Relaxed crystal structures

Lu2TiO5 (Cmcm), relaxed in r2SCANh:
{"group": "Cmcm", "cell": {"a": 3.996, "b": 10.745, "c": 10.295}, "sites": [["Lu", "8f", 0, 0.1429, 0.0692], ["Ti", "4c", 0, 0.828, 0.25], ["O", "4c", 0, 0.274, 0.25], ["O", "8f", 0, 0.0503, 0.6228], ["O", "8f", 0, 0.2915, 0.5909]]}

Lu15AlTi8O40 (P1), relaxed in r2SCANh:
{"group": "P1", "cell": {"a": 7.94, "b": 10.7, "c": 10.304, "alpha": 89.73, "beta": 90.04, "gamma": 89.97}, "sites": [["Al", "1a", 0.0012, 0.1235, 0.0604], ["Lu", "1a", 0.5028, 0.1422, 0.07], ["Lu", "1a", -0.0008, 0.8573, 0.5704], ["Lu", "1a", 0.4997, 0.8576, 0.5687], ["Lu", "1a", 0.0005, 0.1413, 0.4352], ["Lu", "1a", 0.5015, 0.143, 0.4287], ["Lu", "1a", -0.0002, 0.8652, 0.9315], ["Lu", "1a", 0.5, 0.8569, 0.9308], ["Lu", "1a", 0.2479, 0.6429, 0.0689], ["Lu", "1a", 0.7509, 0.6419, 0.0685], ["Lu", "1a", 0.2513, 0.3595, 0.5672], ["Lu", "1a", 0.7497, 0.3564, 0.5714], ["Lu", "1a", 0.2485, 0.6438, 0.4311], ["Lu", "1a", 0.7492, 0.6426, 0.4317], ["Lu", "1a", 0.2467, 0.3558, 0.9334], ["Lu", "1a", 0.7548, 0.3528, 0.9318], ["Ti", "1a", 0.0125, 0.8333, 0.25], ["Ti", "1a", 0.5132, 0.8286, 0.2499], ["Ti", "1a", 0.0201, 0.179, 0.7513], ["Ti", "1a", 0.5105, 0.1698, 0.7493], ["Ti", "1a", 0.2176, 0.328, 0.2517], ["Ti", "1a", 0.7475, 0.3282, 0.2526], ["Ti", "1a", 0.2398, 0.6721, 0.7512], ["Ti", "1a", 0.7404, 0.6709, 0.7514], ["O", "1a", -0.0057, 0.2901, 0.2667], ["O", "1a", 0.5164, 0.2635, 0.2402], ["O", "1a", 0.0022, 0.7275, 0.7518], ["O", "1a", 0.5021, 0.7261, 0.7506], ["O", "1a", 0.2452, 0.7771, 0.2491], ["O", "1a", 0.7472, 0.7758, 0.2491], ["O", "1a", 0.255, 0.2233, 0.7488], ["O", "1a", 0.7395, 0.2261, 0.7488], ["O", "1a", 0.004, 0.0475, 0.6305], ["O", "1a", 0.5024, 0.0498, 0.6212], ["O", "1a", 0.0039, 0.9655, 0.1244], ["O", "1a", 0.5029, 0.9493, 0.1214], ["O", "1a", 0.0066, 0.0667, 0.8951], ["O", "1a", 0.5046, 0.0487, 0.8772], ["O", "1a", 0.004, 0.9504, 0.3796], ["O", "1a", 0.505, 0.9499, 0.3767], ["O", "1a", 0.2452, 0.5507, 0.623], ["O", "1a", 0.751, 0.55, 0.6232], ["O", "1a", 0.24, 0.4473, 0.1213], ["O", "1a", 0.7533, 0.446, 0.1215], ["O", "1a", 0.2516, 0.5508, 0.8786], ["O", "1a", 0.7422, 0.5494, 0.8785], ["O", "1a", 0.2443, 0.4513, 0.3763], ["O", "1a", 0.7375, 0.4495, 0.3776], ["O", "1a", 0.0025, 0.2893, 0.5907], ["O", "1a", 0.4986, 0.2921, 0.5871], ["O", "1a", -0.0011, 0.7179, 0.0896], ["O", "1a", 0.4993, 0.7063, 0.0918], ["O", "1a", 0.0013, 0.3136, 0.8752], ["O", "1a", 0.4991, 0.2885, 0.918], ["O", "1a", -0.0015, 0.7102, 0.4054], ["O", "1a", 0.4989, 0.7084, 0.408], ["O", "1a", 0.2498, 0.7912, 0.5905], ["O", "1a", 0.7495, 0.7906, 0.5902], ["O", "1a", 0.2097, 0.1964, 0.0882], ["O", "1a", 0.7917, 0.1931, 0.0822], ["O", "1a", 0.2481, 0.7936, 0.9093], ["O", "1a", 0.752, 0.7926, 0.909], ["O", "1a", 0.2506, 0.2091, 0.4037], ["O", "1a", 0.752, 0.2073, 0.4137]]}

Lu15CoTi8O40 (P1), no spin, relaxed in r2SCANh:
{"group": "P1", "cell": {"a": 8.001, "b": 10.656, "c": 10.229, "alpha": 90.53, "beta": 89.95, "gamma": 89.72}, "sites": [["Co", "1a", 0.0008, 0.1643, 0.0632], ["Lu", "1a", 0.5, 0.1387, 0.0662], ["Lu", "1a", -0.0007, 0.8543, 0.5715], ["Lu", "1a", 0.4997, 0.8553, 0.5691], ["Lu", "1a", -0.0002, 0.1419, 0.4262], ["Lu", "1a", 0.4996, 0.1416, 0.4282], ["Lu", "1a", -0.0006, 0.8731, 0.9399], ["Lu", "1a", 0.4997, 0.8555, 0.9296], ["Lu", "1a", 0.2486, 0.645, 0.0685], ["Lu", "1a", 0.7534, 0.6453, 0.0682], ["Lu", "1a", 0.2463, 0.3565, 0.5689], ["Lu", "1a", 0.7491, 0.3578, 0.5664], ["Lu", "1a", 0.2489, 0.6406, 0.4291], ["Lu", "1a", 0.7536, 0.6415, 0.4273], ["Lu", "1a", 0.2491, 0.3558, 0.933], ["Lu", "1a", 0.7474, 0.3565, 0.9332], ["Ti", "1a", 0.0164, 0.84, 0.2473], ["Ti", "1a", 0.5114, 0.8266, 0.2495], ["Ti", "1a", 0.0085, 0.1734, 0.754], ["Ti", "1a", 0.5154, 0.1728, 0.7493], ["Ti", "1a", 0.2567, 0.3222, 0.2447], ["Ti", "1a", 0.7619, 0.3214, 0.2436], ["Ti", "1a", 0.229, 0.6732, 0.7512], ["Ti", "1a", 0.7384, 0.6731, 0.7502], ["O", "1a", -0.0014, 0.2641, 0.2333], ["O", "1a", 0.4955, 0.2694, 0.2428], ["O", "1a", 0.0011, 0.7271, 0.7522], ["O", "1a", 0.5063, 0.725, 0.7515], ["O", "1a", 0.2488, 0.7784, 0.2494], ["O", "1a", 0.7447, 0.7759, 0.2493], ["O", "1a", 0.2395, 0.2297, 0.7519], ["O", "1a", 0.7506, 0.2274, 0.7512], ["O", "1a", 0.0042, 0.0473, 0.6362], ["O", "1a", 0.5058, 0.051, 0.6201], ["O", "1a", 0.0085, 0.9717, 0.1337], ["O", "1a", 0.5031, 0.9482, 0.1217], ["O", "1a", 0.0008, 0.0714, 0.9018], ["O", "1a", 0.5049, 0.0479, 0.8726], ["O", "1a", 0.0009, 0.9499, 0.3872], ["O", "1a", 0.5014, 0.9482, 0.3783], ["O", "1a", 0.2398, 0.55, 0.6216], ["O", "1a", 0.7464, 0.5504, 0.6204], ["O", "1a", 0.2575, 0.4493, 0.1237], ["O", "1a", 0.7469, 0.449, 0.1233], ["O", "1a", 0.2394, 0.5502, 0.8781], ["O", "1a", 0.7498, 0.5501, 0.8771], ["O", "1a", 0.2442, 0.4452, 0.3754], ["O", "1a", 0.7659, 0.4456, 0.3741], ["O", "1a", -0.0031, 0.2897, 0.5903], ["O", "1a", 0.4986, 0.2923, 0.5914], ["O", "1a", 0.0002, 0.7203, 0.0912], ["O", "1a", 0.4999, 0.7049, 0.0877], ["O", "1a", -0.0017, 0.2962, 0.9346], ["O", "1a", 0.4989, 0.2895, 0.9091], ["O", "1a", 0.0012, 0.7088, 0.4074], ["O", "1a", 0.4998, 0.7044, 0.4077], ["O", "1a", 0.2506, 0.7909, 0.5935], ["O", "1a", 0.75, 0.7913, 0.5909], ["O", "1a", 0.2389, 0.1975, 0.0843], ["O", "1a", 0.7602, 0.1971, 0.0847], ["O", "1a", 0.246, 0.7964, 0.9092], ["O", "1a", 0.7544, 0.7964, 0.9105], ["O", "1a", 0.2485, 0.2057, 0.4064], ["O", "1a", 0.7495, 0.2064, 0.404]]}

Lu15ScTi7GeO40 (P1), relaxed in r2SCANh:
{"group": "P1", "cell": {"a": 7.948, "b": 10.73, "c": 10.374, "alpha": 89.47, "beta": 89.9, "gamma": 89.56}, "sites": [["Ge", "1a", 0.0004, 0.1267, 0.0472], ["Lu", "1a", 0.4992, 0.1387, 0.0725], ["Lu", "1a", -0.0004, 0.8575, 0.5677], ["Lu", "1a", 0.4995, 0.8603, 0.5686], ["Lu", "1a", 0.001, 0.1417, 0.4324], ["Lu", "1a", 0.5002, 0.1441, 0.4285], ["Lu", "1a", -0.0017, 0.8554, 0.932], ["Lu", "1a", 0.4986, 0.8571, 0.9306], ["Lu", "1a", 0.2507, 0.6399, 0.0686], ["Lu", "1a", 0.751, 0.6399, 0.0693], ["Lu", "1a", 0.2502, 0.3586, 0.5693], ["Lu", "1a", 0.7459, 0.3607, 0.5671], ["Lu", "1a", 0.2524, 0.6451, 0.4326], ["Lu", "1a", 0.7516, 0.6461, 0.4321], ["Lu", "1a", 0.2448, 0.3542, 0.9332], ["Lu", "1a", 0.7492, 0.3557, 0.9327], ["Ti", "1a", 0.0158, 0.8331, 0.25], ["Ti", "1a", 0.5141, 0.8282, 0.2503], ["Sc", "1a", -0.0029, 0.1786, 0.7465], ["Ti", "1a", 0.4997, 0.1739, 0.7494], ["Ti", "1a", 0.2558, 0.3313, 0.2568], ["Ti", "1a", 0.786, 0.3325, 0.2559], ["Ti", "1a", 0.2356, 0.6708, 0.7505], ["Ti", "1a", 0.7352, 0.6713, 0.7504], ["O", "1a", 0.0087, 0.2985, 0.2666], ["O", "1a", 0.4813, 0.261, 0.2398], ["O", "1a", 0.0032, 0.7274, 0.7506], ["O", "1a", 0.5027, 0.7257, 0.7503], ["O", "1a", 0.2473, 0.7761, 0.2483], ["O", "1a", 0.7466, 0.7746, 0.2487], ["O", "1a", 0.2649, 0.2381, 0.7508], ["O", "1a", 0.7324, 0.2385, 0.7505], ["O", "1a", -0.0034, 0.0444, 0.617], ["O", "1a", 0.5003, 0.0522, 0.6229], ["O", "1a", 0.0046, 0.9653, 0.1214], ["O", "1a", 0.5042, 0.946, 0.1201], ["O", "1a", -0.0055, 0.0504, 0.8952], ["O", "1a", 0.4991, 0.0505, 0.8769], ["O", "1a", 0.0067, 0.9502, 0.3747], ["O", "1a", 0.5056, 0.9505, 0.3759], ["O", "1a", 0.2417, 0.5513, 0.6225], ["O", "1a", 0.7426, 0.5515, 0.6228], ["O", "1a", 0.2511, 0.444, 0.1212], ["O", "1a", 0.7529, 0.4439, 0.1204], ["O", "1a", 0.2419, 0.5481, 0.8779], ["O", "1a", 0.7474, 0.5486, 0.8778], ["O", "1a", 0.2703, 0.4531, 0.377], ["O", "1a", 0.7576, 0.4552, 0.376], ["O", "1a", -0.0025, 0.2955, 0.5838], ["O", "1a", 0.4998, 0.2917, 0.5807], ["O", "1a", 0, 0.7147, 0.0913], ["O", "1a", 0.4999, 0.7046, 0.0919], ["O", "1a", -0.0027, 0.287, 0.9184], ["O", "1a", 0.4985, 0.2879, 0.9293], ["O", "1a", 0.0013, 0.711, 0.404], ["O", "1a", 0.5004, 0.7106, 0.4093], ["O", "1a", 0.2513, 0.7913, 0.5906], ["O", "1a", 0.7496, 0.7914, 0.591], ["O", "1a", 0.2091, 0.1825, 0.0864], ["O", "1a", 0.7926, 0.1856, 0.0942], ["O", "1a", 0.2499, 0.7889, 0.9093], ["O", "1a", 0.7491, 0.7888, 0.9092], ["O", "1a", 0.2487, 0.2094, 0.4127], ["O", "1a", 0.7502, 0.2118, 0.4014]]}

LiLu15Ti7WO40 (P1), relaxed in r2SCANh:
{"group": "P1", "cell": {"a": 8.042, "b": 10.658, "c": 10.369, "alpha": 89.71, "beta": 89.88, "gamma": 89.46}, "sites": [["W", "1a", 0.001, 0.1434, 0.0559], ["Lu", "1a", 0.5023, 0.1415, 0.0715], ["Lu", "1a", -0.0009, 0.8556, 0.5695], ["Lu", "1a", 0.5, 0.8598, 0.5684], ["Lu", "1a", -0.0014, 0.1372, 0.4423], ["Lu", "1a", 0.4989, 0.1448, 0.4265], ["Lu", "1a", -0.0015, 0.8636, 0.9278], ["Lu", "1a", 0.4992, 0.8603, 0.9294], ["Lu", "1a", 0.2511, 0.643, 0.0681], ["Lu", "1a", 0.7531, 0.6433, 0.0677], ["Lu", "1a", 0.2438, 0.3523, 0.573], ["Lu", "1a", 0.7497, 0.3551, 0.5697], ["Lu", "1a", 0.2555, 0.6409, 0.4344], ["Lu", "1a", 0.7501, 0.6414, 0.4328], ["Lu", "1a", 0.25, 0.3583, 0.9291], ["Lu", "1a", 0.746, 0.3598, 0.9278], ["Ti", "1a", 0.0169, 0.8189, 0.2592], ["Ti", "1a", 0.5175, 0.8257, 0.25], ["Li", "1a", -0.0358, 0.1646, 0.7329], ["Ti", "1a", 0.5011, 0.1772, 0.7463], ["Ti", "1a", 0.2588, 0.329, 0.2564], ["Ti", "1a", 0.7817, 0.3292, 0.2534], ["Ti", "1a", 0.2336, 0.6735, 0.7492], ["Ti", "1a", 0.7322, 0.6735, 0.7483], ["O", "1a", 0.0044, 0.2691, 0.2347], ["O", "1a", 0.4834, 0.2676, 0.2424], ["O", "1a", 0.0055, 0.7308, 0.7523], ["O", "1a", 0.5045, 0.7274, 0.7506], ["O", "1a", 0.2462, 0.7711, 0.2501], ["O", "1a", 0.7478, 0.7712, 0.2501], ["O", "1a", 0.2886, 0.2511, 0.7542], ["O", "1a", 0.7178, 0.2484, 0.7528], ["O", "1a", -0.015, 0.0365, 0.6166], ["O", "1a", 0.4988, 0.0518, 0.6206], ["O", "1a", 0.0037, 0.9821, 0.1254], ["O", "1a", 0.5059, 0.9453, 0.1218], ["O", "1a", -0.0081, 0.0663, 0.9007], ["O", "1a", 0.502, 0.0544, 0.8787], ["O", "1a", 0.01, 0.9435, 0.3721], ["O", "1a", 0.5066, 0.9464, 0.3759], ["O", "1a", 0.2379, 0.5499, 0.6245], ["O", "1a", 0.7395, 0.5496, 0.6233], ["O", "1a", 0.2459, 0.4456, 0.123], ["O", "1a", 0.7531, 0.4456, 0.1218], ["O", "1a", 0.244, 0.5527, 0.8786], ["O", "1a", 0.75, 0.5528, 0.8776], ["O", "1a", 0.2594, 0.4489, 0.378], ["O", "1a", 0.7772, 0.4499, 0.375], ["O", "1a", -0.0036, 0.2928, 0.5798], ["O", "1a", 0.4998, 0.2923, 0.5688], ["O", "1a", 0.0006, 0.7238, 0.0879], ["O", "1a", 0.5012, 0.7037, 0.0898], ["O", "1a", -0.0019, 0.2957, 0.951], ["O", "1a", 0.5, 0.2991, 0.944], ["O", "1a", 0.0018, 0.7019, 0.4002], ["O", "1a", 0.5014, 0.7038, 0.4078], ["O", "1a", 0.253, 0.7903, 0.5895], ["O", "1a", 0.7494, 0.7888, 0.5887], ["O", "1a", 0.2272, 0.18, 0.083], ["O", "1a", 0.7736, 0.1845, 0.0922], ["O", "1a", 0.2489, 0.7965, 0.909], ["O", "1a", 0.7512, 0.7955, 0.9079], ["O", "1a", 0.2442, 0.2048, 0.4058], ["O", "1a", 0.751, 0.2068, 0.396]]}

Lu15Ti7WO39(OH) (P1), relaxed in r2SCANh:
{"group": "P1", "cell": {"a": 8.058, "b": 10.631, "c": 10.383, "alpha": 90.3, "beta": 89.9, "gamma": 89.53}, "sites": [["W", "1a", 0.0011, 0.1438, 0.0559], ["Lu", "1a", 0.5015, 0.141, 0.0682], ["Lu", "1a", -0.0004, 0.8554, 0.5721], ["Lu", "1a", 0.4999, 0.8601, 0.5693], ["Lu", "1a", 0.0001, 0.1456, 0.426], ["Lu", "1a", 0.4998, 0.1441, 0.4239], ["Lu", "1a", -0.0012, 0.8612, 0.9351], ["Lu", "1a", 0.4992, 0.8598, 0.9303], ["Lu", "1a", 0.2508, 0.6425, 0.0691], ["Lu", "1a", 0.752, 0.6414, 0.0679], ["Lu", "1a", 0.2449, 0.3541, 0.5698], ["Lu", "1a", 0.7504, 0.3536, 0.5686], ["Lu", "1a", 0.2549, 0.6424, 0.4339], ["Lu", "1a", 0.7497, 0.6415, 0.4331], ["Lu", "1a", 0.2492, 0.3572, 0.9266], ["Lu", "1a", 0.7472, 0.3563, 0.9248], ["Ti", "1a", 0.0165, 0.8228, 0.2607], ["Ti", "1a", 0.5204, 0.8257, 0.2501], ["H", "1a", -0.0089, 0.0999, 0.6922], ["Ti", "1a", 0.4991, 0.1786, 0.7442], ["Ti", "1a", 0.2639, 0.3297, 0.2528], ["Ti", "1a", 0.7675, 0.3287, 0.2508], ["Ti", "1a", 0.2345, 0.6737, 0.7504], ["Ti", "1a", 0.7322, 0.6727, 0.7495], ["O", "1a", -0.0028, 0.2671, 0.2345], ["O", "1a", 0.4933, 0.272, 0.2391], ["O", "1a", 0.0064, 0.7332, 0.7531], ["O", "1a", 0.5037, 0.7266, 0.751], ["O", "1a", 0.2427, 0.7727, 0.2518], ["O", "1a", 0.7489, 0.7717, 0.2512], ["O", "1a", 0.2898, 0.255, 0.75], ["O", "1a", 0.7086, 0.2528, 0.749], ["O", "1a", -0.006, 0.0466, 0.6173], ["O", "1a", 0.4983, 0.0529, 0.6174], ["O", "1a", 0.0031, 0.9808, 0.1317], ["O", "1a", 0.5078, 0.9455, 0.1227], ["O", "1a", -0.0002, 0.0619, 0.9042], ["O", "1a", 0.499, 0.0528, 0.8759], ["O", "1a", 0.0076, 0.9447, 0.3808], ["O", "1a", 0.5072, 0.9449, 0.377], ["O", "1a", 0.2389, 0.5518, 0.6234], ["O", "1a", 0.7426, 0.5506, 0.6224], ["O", "1a", 0.2471, 0.4455, 0.1208], ["O", "1a", 0.7512, 0.4444, 0.1191], ["O", "1a", 0.2413, 0.5523, 0.8777], ["O", "1a", 0.7504, 0.5513, 0.8764], ["O", "1a", 0.2625, 0.4503, 0.3747], ["O", "1a", 0.7626, 0.4499, 0.3724], ["O", "1a", -0.0015, 0.3002, 0.5575], ["O", "1a", 0.4987, 0.293, 0.5631], ["O", "1a", -0.0003, 0.7209, 0.0913], ["O", "1a", 0.5008, 0.7026, 0.0917], ["O", "1a", -0.001, 0.296, 0.9576], ["O", "1a", 0.4989, 0.2988, 0.9431], ["O", "1a", 0.0009, 0.7052, 0.4049], ["O", "1a", 0.5013, 0.704, 0.408], ["O", "1a", 0.2518, 0.7928, 0.5909], ["O", "1a", 0.7501, 0.7915, 0.5916], ["O", "1a", 0.2283, 0.1805, 0.0863], ["O", "1a", 0.7718, 0.181, 0.0867], ["O", "1a", 0.249, 0.7955, 0.9124], ["O", "1a", 0.7512, 0.7944, 0.9101], ["O", "1a", 0.2487, 0.2044, 0.3952], ["O", "1a", 0.7488, 0.2044, 0.393]]}

Lu15AgTi7WO40 (P1), relaxed in r2SCANh:
{"group": "P1", "cell": {"a": 8.046, "b": 10.652, "c": 10.47, "alpha": 90, "beta": 89.89, "gamma": 89.61}, "sites": [["W", "1a", -0.0007, 0.1449, 0.0724], ["Lu", "1a", 0.4991, 0.1409, 0.07], ["Lu", "1a", -0.0012, 0.8555, 0.5688], ["Lu", "1a", 0.501, 0.859, 0.5686], ["Lu", "1a", -0.0028, 0.1386, 0.429], ["Lu", "1a", 0.4984, 0.142, 0.4249], ["Lu", "1a", -0.0003, 0.8621, 0.9315], ["Lu", "1a", 0.5003, 0.8604, 0.9298], ["Lu", "1a", 0.2517, 0.6435, 0.0679], ["Lu", "1a", 0.753, 0.6433, 0.0669], ["Lu", "1a", 0.2479, 0.3568, 0.567], ["Lu", "1a", 0.7468, 0.3545, 0.5668], ["Lu", "1a", 0.2556, 0.6423, 0.4347], ["Lu", "1a", 0.7477, 0.6404, 0.4335], ["Lu", "1a", 0.2478, 0.3597, 0.9313], ["Lu", "1a", 0.7454, 0.3584, 0.93], ["Ti", "1a", 0.0173, 0.8165, 0.2614], ["Ti", "1a", 0.518, 0.825, 0.2498], ["Ag", "1a", 0.0037, 0.1898, 0.742], ["Ti", "1a", 0.498, 0.1773, 0.7438], ["Ti", "1a", 0.2655, 0.3299, 0.2544], ["Ti", "1a", 0.757, 0.3286, 0.2522], ["Ti", "1a", 0.2331, 0.674, 0.7498], ["Ti", "1a", 0.732, 0.6721, 0.7486], ["O", "1a", -0.0074, 0.2659, 0.2334], ["O", "1a", 0.4963, 0.273, 0.2412], ["O", "1a", 0.0067, 0.7329, 0.7532], ["O", "1a", 0.5052, 0.7276, 0.7512], ["O", "1a", 0.2467, 0.7672, 0.2504], ["O", "1a", 0.7475, 0.7694, 0.2508], ["O", "1a", 0.292, 0.2597, 0.7519], ["O", "1a", 0.7038, 0.2575, 0.7515], ["O", "1a", -0.0283, 0.0383, 0.601], ["O", "1a", 0.4938, 0.052, 0.6191], ["O", "1a", -0.0038, 0.984, 0.1387], ["O", "1a", 0.5054, 0.9447, 0.1225], ["O", "1a", 0.007, 0.0628, 0.9183], ["O", "1a", 0.4981, 0.0556, 0.8775], ["O", "1a", 0.0234, 0.9395, 0.3737], ["O", "1a", 0.508, 0.9442, 0.3761], ["O", "1a", 0.2402, 0.5515, 0.6239], ["O", "1a", 0.7398, 0.5489, 0.6233], ["O", "1a", 0.2461, 0.4467, 0.1232], ["O", "1a", 0.7513, 0.4464, 0.1217], ["O", "1a", 0.2401, 0.5528, 0.878], ["O", "1a", 0.7507, 0.5521, 0.8773], ["O", "1a", 0.2677, 0.4506, 0.3753], ["O", "1a", 0.7504, 0.4487, 0.3734], ["O", "1a", -0.0014, 0.3074, 0.5496], ["O", "1a", 0.4978, 0.29, 0.5632], ["O", "1a", 0.0011, 0.7243, 0.0885], ["O", "1a", 0.5018, 0.7038, 0.0888], ["O", "1a", -0.0023, 0.2947, 0.961], ["O", "1a", 0.4969, 0.3013, 0.9496], ["O", "1a", 0.0002, 0.6995, 0.4011], ["O", "1a", 0.501, 0.7048, 0.4089], ["O", "1a", 0.2533, 0.7913, 0.591], ["O", "1a", 0.7496, 0.7874, 0.5899], ["O", "1a", 0.2288, 0.1833, 0.0963], ["O", "1a", 0.7672, 0.183, 0.0912], ["O", "1a", 0.2502, 0.796, 0.9102], ["O", "1a", 0.7517, 0.7954, 0.9086], ["O", "1a", 0.2473, 0.205, 0.3949], ["O", "1a", 0.7474, 0.2034, 0.3941]]}

Lu15CuTi7WO40 (P1), relaxed in r2SCANh:
{"group": "P1", "cell": {"a": 8.062, "b": 10.654, "c": 10.394, "alpha": 89.71, "beta": 89.97, "gamma": 89.5}, "sites": [["W", "1a", -0.0005, 0.1433, 0.0563], ["Lu", "1a", 0.501, 0.1417, 0.0712], ["Lu", "1a", 0.0015, 0.8536, 0.5688], ["Lu", "1a", 0.4992, 0.8584, 0.5679], ["Lu", "1a", 0.0019, 0.1404, 0.4375], ["Lu", "1a", 0.4998, 0.1439, 0.4258], ["Lu", "1a", -0.0007, 0.8622, 0.9302], ["Lu", "1a", 0.4992, 0.8599, 0.9295], ["Lu", "1a", 0.2511, 0.6426, 0.0684], ["Lu", "1a", 0.7526, 0.6436, 0.0682], ["Lu", "1a", 0.2453, 0.3527, 0.5721], ["Lu", "1a", 0.7496, 0.3568, 0.567], ["Lu", "1a", 0.2558, 0.6406, 0.4338], ["Lu", "1a", 0.7504, 0.6425, 0.4323], ["Lu", "1a", 0.2482, 0.3573, 0.9295], ["Lu", "1a", 0.7452, 0.3608, 0.9311], ["Ti", "1a", 0.0178, 0.8214, 0.2583], ["Ti", "1a", 0.5184, 0.8259, 0.2497], ["Cu", "1a", -0.1231, 0.1317, 0.7144], ["Ti", "1a", 0.4942, 0.1755, 0.7447], ["Ti", "1a", 0.2612, 0.3292, 0.2562], ["Ti", "1a", 0.7802, 0.3284, 0.2538], ["Ti", "1a", 0.2332, 0.6724, 0.7495], ["Ti", "1a", 0.7319, 0.6738, 0.7486], ["O", "1a", 0.0035, 0.269, 0.2377], ["O", "1a", 0.4848, 0.2676, 0.2415], ["O", "1a", 0.0062, 0.7306, 0.7523], ["O", "1a", 0.5051, 0.7276, 0.7507], ["O", "1a", 0.2456, 0.7722, 0.2503], ["O", "1a", 0.7474, 0.771, 0.2498], ["O", "1a", 0.2895, 0.2532, 0.7537], ["O", "1a", 0.7138, 0.2499, 0.7559], ["O", "1a", 0.0157, 0.0365, 0.6159], ["O", "1a", 0.4924, 0.0503, 0.62], ["O", "1a", 0.0058, 0.9797, 0.1276], ["O", "1a", 0.5067, 0.9452, 0.1215], ["O", "1a", -0.015, 0.0648, 0.9036], ["O", "1a", 0.4989, 0.0545, 0.8783], ["O", "1a", 0.0046, 0.9437, 0.3739], ["O", "1a", 0.5082, 0.946, 0.3758], ["O", "1a", 0.2396, 0.5495, 0.6245], ["O", "1a", 0.7392, 0.5508, 0.6231], ["O", "1a", 0.2455, 0.4452, 0.1228], ["O", "1a", 0.754, 0.446, 0.1223], ["O", "1a", 0.2422, 0.552, 0.8788], ["O", "1a", 0.7493, 0.553, 0.8777], ["O", "1a", 0.266, 0.4489, 0.3774], ["O", "1a", 0.7678, 0.4507, 0.3742], ["O", "1a", -0.0026, 0.3038, 0.5615], ["O", "1a", 0.5012, 0.2898, 0.5693], ["O", "1a", 0.0006, 0.7223, 0.0887], ["O", "1a", 0.5008, 0.7035, 0.09], ["O", "1a", -0.0035, 0.2966, 0.9572], ["O", "1a", 0.4989, 0.3007, 0.9458], ["O", "1a", 0.0024, 0.7024, 0.4007], ["O", "1a", 0.5014, 0.7041, 0.4079], ["O", "1a", 0.2532, 0.7884, 0.589], ["O", "1a", 0.7501, 0.7908, 0.5895], ["O", "1a", 0.2263, 0.1789, 0.0828], ["O", "1a", 0.7724, 0.1836, 0.0938], ["O", "1a", 0.2493, 0.7956, 0.9095], ["O", "1a", 0.7516, 0.7956, 0.9083], ["O", "1a", 0.2474, 0.2041, 0.4029], ["O", "1a", 0.7505, 0.2058, 0.3944]]}

LiLu15Ti7WO40 (P1), relaxed in r2SCAN:
{"group": "P1", "cell": {"a": 16.098, "b": 8.076, "c": 10.362, "alpha": 89.87, "beta": 89.94, "gamma": 41.26}, "sites": [["W", "1a", 0.891, 0.2902, 0.0583], ["Lu", "1a", 0.1409, 0.2943, 0.0685], ["Lu", "1a", 0.3931, 0.286, 0.0674], ["Lu", "1a", 0.648, 0.2731, 0.0685], ["Lu", "1a", 0.1072, 0.7137, 0.5693], ["Lu", "1a", 0.3553, 0.7185, 0.5686], ["Lu", "1a", 0.6089, 0.7124, 0.5722], ["Lu", "1a", 0.8574, 0.7087, 0.573], ["Lu", "1a", 0.8956, 0.2758, 0.4455], ["Lu", "1a", 0.14, 0.2869, 0.4286], ["Lu", "1a", 0.3969, 0.285, 0.4325], ["Lu", "1a", 0.6451, 0.2844, 0.434], ["Lu", "1a", 0.1009, 0.7309, 0.9294], ["Lu", "1a", 0.3553, 0.7201, 0.9319], ["Lu", "1a", 0.604, 0.717, 0.9265], ["Lu", "1a", 0.8561, 0.7146, 0.9243], ["Ti", "1a", 0.1478, 0.6419, 0.2584], ["Ti", "1a", 0.3915, 0.6554, 0.2488], ["Ti", "1a", 0.6353, 0.6545, 0.2537], ["Ti", "1a", 0.8811, 0.6523, 0.2559], ["Li", "1a", 0.8643, 0.331, 0.7363], ["Ti", "1a", 0.116, 0.3543, 0.7478], ["Ti", "1a", 0.3671, 0.3564, 0.7492], ["Ti", "1a", 0.6198, 0.3532, 0.7489], ["O", "1a", 0.8013, 0.5264, 0.2325], ["O", "1a", 0.0389, 0.5321, 0.246], ["O", "1a", 0.2924, 0.5561, 0.2499], ["O", "1a", 0.5508, 0.5426, 0.2456], ["O", "1a", 0.9605, 0.4806, 0.7519], ["O", "1a", 0.6815, 0.4798, 0.752], ["O", "1a", 0.1992, 0.4761, 0.7541], ["O", "1a", 0.4466, 0.4691, 0.7511], ["O", "1a", 0.9668, 0.076, 0.6187], ["O", "1a", 0.2118, 0.1021, 0.6224], ["O", "1a", 0.4594, 0.1039, 0.6236], ["O", "1a", 0.7131, 0.1014, 0.6235], ["O", "1a", 0.0147, 0.9676, 0.1272], ["O", "1a", 0.2942, 0.902, 0.1228], ["O", "1a", 0.5369, 0.8877, 0.1207], ["O", "1a", 0.7958, 0.8791, 0.1196], ["O", "1a", 0.9459, 0.1347, 0.9016], ["O", "1a", 0.2125, 0.1076, 0.8784], ["O", "1a", 0.4614, 0.1053, 0.877], ["O", "1a", 0.7101, 0.1001, 0.877], ["O", "1a", 0.0452, 0.8911, 0.3731], ["O", "1a", 0.2938, 0.8969, 0.3763], ["O", "1a", 0.5466, 0.8983, 0.3751], ["O", "1a", 0.7883, 0.8969, 0.3766], ["O", "1a", 0.7755, 0.5964, 0.583], ["O", "1a", 0.0347, 0.5791, 0.5793], ["O", "1a", 0.2833, 0.5803, 0.5848], ["O", "1a", 0.5284, 0.5857, 0.5842], ["O", "1a", 0.9777, 0.3643, 0.0801], ["O", "1a", 0.746, 0.3689, 0.0861], ["O", "1a", 0.2088, 0.4458, 0.0921], ["O", "1a", 0.4732, 0.4055, 0.0956], ["O", "1a", 0.7745, 0.5968, 0.9498], ["O", "1a", 0.0275, 0.5983, 0.9226], ["O", "1a", 0.2778, 0.5923, 0.9155], ["O", "1a", 0.5307, 0.5811, 0.9221], ["O", "1a", 0.9685, 0.4088, 0.4109], ["O", "1a", 0.7199, 0.415, 0.407], ["O", "1a", 0.2262, 0.3997, 0.3926], ["O", "1a", 0.4731, 0.4104, 0.4039]]}
